Relaxed structures from a DFT study of the gas-phase oxidative addition Pt(CH3)2(CO)2 + SiH4 → PtH(SiH3)(CH3)2(CO)2

They can include metastable forms and fragments. Learned potentials proposed many of the starting structures.

A free molecule (4 C, 10 H, 2 O, 1 Pt and 1 Si atoms, singlet), relaxed in ωB97X-D3(BJ):
18
pbc="F F F"
Pt -0.485 -0.097 -0.507
C 1.444 -0.948 -0.499
H 1.371 -2.002 -0.193
H 1.915 -0.894 -1.489
H 2.104 -0.456 0.23
C -0.562 -0.485 1.618
H -1.334 -1.225 1.881
H 0.412 -0.871 1.951
H -0.771 0.429 2.193
C -2.135 0.963 -0.423
O -3.046 1.63 -0.347
C -1.241 -1.94 -1.008
O -1.555 -2.989 -1.287
H -0.232 0.309 -2.063
Si 0.811 1.813 -0.093
H 1.428 1.739 1.258
H 1.9 1.977 -1.088
H -0.024 3.048 -0.134
